Relaxed structures from a DFT study of these cases:
- Si in place of one Al atom in the top plane of the Al(111) surface
- Si in place of one Al atom 2.4 Å below the Al(111) surface
- Si in place of one Al atom 4.7 Å below the Al(111) surface

They can include metastable forms, forms that only their symmetry keeps from distorting, and reference structures, such as a clean host or a free molecule. Many lattices were held, and may come from another functional. Learned potentials proposed many of the starting structures, and made any amorphous part.

A slab (41 Al and 1 Si atoms), relaxed in rev-vdW-DF2 with the first 14 atoms held:
42
Lattice="7.553 0 0 -3.7765 6.5411 0 0 0 25.2" pbc="T T F"
Al 4.316 0.623 5.5
Al -0.54 1.557 5.5
Al 2.158 2.492 5.5
Al 4.856 3.426 5.5
Al 0 4.361 5.5
Al 2.697 5.295 5.5
Al -2.158 6.23 5.5
Al 5.935 0.311 7.831
Al 1.079 1.246 7.831
Al 3.776 2.18 7.831
Al -1.079 3.115 7.831
Al 1.618 4.049 7.831
Al 4.316 4.984 7.831
Al -0.54 5.918 7.831
Al 0 0 10.136
Al 2.697 0.933 10.136
Al 5.396 1.869 10.136
Al 0.535 2.801 10.136
Al 3.236 3.738 10.135
Al -1.618 4.676 10.136
Al 1.083 5.603 10.136
Al 4.316 0.622 12.522
Al -0.539 1.551 12.538
Al 2.159 2.491 12.522
Al 4.855 3.424 12.522
Al 0 4.359 12.528
Al 2.702 5.298 12.538
Al -2.163 6.23 12.538
Al 5.929 0.306 14.842
Al 1.08 1.251 14.841
Al 4.322 4.977 14.842
Al 3.777 2.177 14.869
Al -1.081 3.112 14.854
Al 1.621 4.045 14.854
Al -0.539 5.918 14.854
Si -3.773 6.538 17.021
Al 2.675 0.935 17.209
Al 5.404 1.844 17.21
Al 0.538 2.792 17.206
Al 3.251 3.753 17.21
Al -1.623 4.673 17.205
Al 1.085 5.606 17.205

A slab (41 Al and 1 Si atoms), relaxed in rev-vdW-DF2 with the first 14 atoms held:
42
Lattice="7.553 0 0 -3.7765 6.5411 0 0 0 25.2" pbc="T T F"
Al 4.316 0.623 5.5
Al -0.54 1.557 5.5
Al 2.158 2.492 5.5
Al 4.856 3.426 5.5
Al 0 4.361 5.5
Al 2.697 5.295 5.5
Al -2.158 6.23 5.5
Al 5.935 0.311 7.831
Al 1.079 1.246 7.831
Al 3.776 2.18 7.831
Al -1.079 3.115 7.831
Al 1.618 4.049 7.831
Al 4.316 4.984 7.831
Al -0.54 5.918 7.831
Al 2.696 0.935 10.131
Al 5.394 1.871 10.139
Al 0.538 2.805 10.128
Al 3.235 3.735 10.128
Al -1.617 4.673 10.131
Al 1.08 5.607 10.128
Al 3.776 6.539 10.128
Al 4.313 0.616 12.525
Al -0.536 1.559 12.524
Al 2.16 2.506 12.541
Al 4.851 3.43 12.524
Al 0.008 4.351 12.541
Al 2.684 5.291 12.541
Al -2.16 6.23 12.518
Al 5.924 0.294 14.836
Al 1.084 1.261 14.83
Al 3.766 2.197 14.834
Al -1.065 3.116 14.835
Si 1.616 4.049 14.781
Al 4.297 4.983 14.829
Al -0.53 5.904 14.83
Al 2.695 0.943 17.194
Al 5.392 1.872 17.207
Al 0.554 2.807 17.156
Al 3.222 3.755 17.156
Al -1.617 4.669 17.195
Al 1.064 5.595 17.158
Al 3.767 6.54 17.199

A slab (41 Al and 1 Si atoms), relaxed in rev-vdW-DF2 with the first 14 atoms held:
42
Lattice="7.553 0 0 -3.7765 6.5411 0 0 0 25.2" pbc="T T F"
Al 4.316 0.623 5.5
Al -0.54 1.557 5.5
Al 2.158 2.492 5.5
Al 4.856 3.426 5.5
Al 0 4.361 5.5
Al 2.697 5.295 5.5
Al -2.158 6.23 5.5
Al 5.935 0.311 7.831
Al 1.079 1.246 7.831
Al 3.776 2.18 7.831
Al -1.079 3.115 7.831
Al 1.618 4.049 7.831
Al 4.316 4.984 7.831
Al -0.54 5.918 7.831
Al 7.544 0.003 10.133
Al 2.709 0.927 10.146
Al 5.383 1.865 10.143
Al 0.539 2.802 10.122
Al 3.236 3.728 10.136
Al -1.613 4.676 10.135
Al 1.078 5.619 10.145
Al -0.553 1.554 12.503
Al 2.16 2.481 12.504
Al 4.849 3.409 12.507
Al 0.003 4.365 12.502
Al 2.685 5.303 12.505
Al -2.148 6.231 12.506
Si 4.315 0.619 12.616
Al 5.936 0.317 14.808
Al 1.081 1.241 14.808
Al 3.763 2.174 14.806
Al -1.088 3.107 14.806
Al 1.615 4.049 14.806
Al 4.315 4.982 14.802
Al -0.532 5.907 14.804
Al 2.702 0.925 17.179
Al 5.385 1.861 17.18
Al 0.536 2.796 17.232
Al 3.232 3.736 17.212
Al -1.625 4.663 17.209
Al 1.075 5.606 17.18
Al 3.776 6.534 17.218
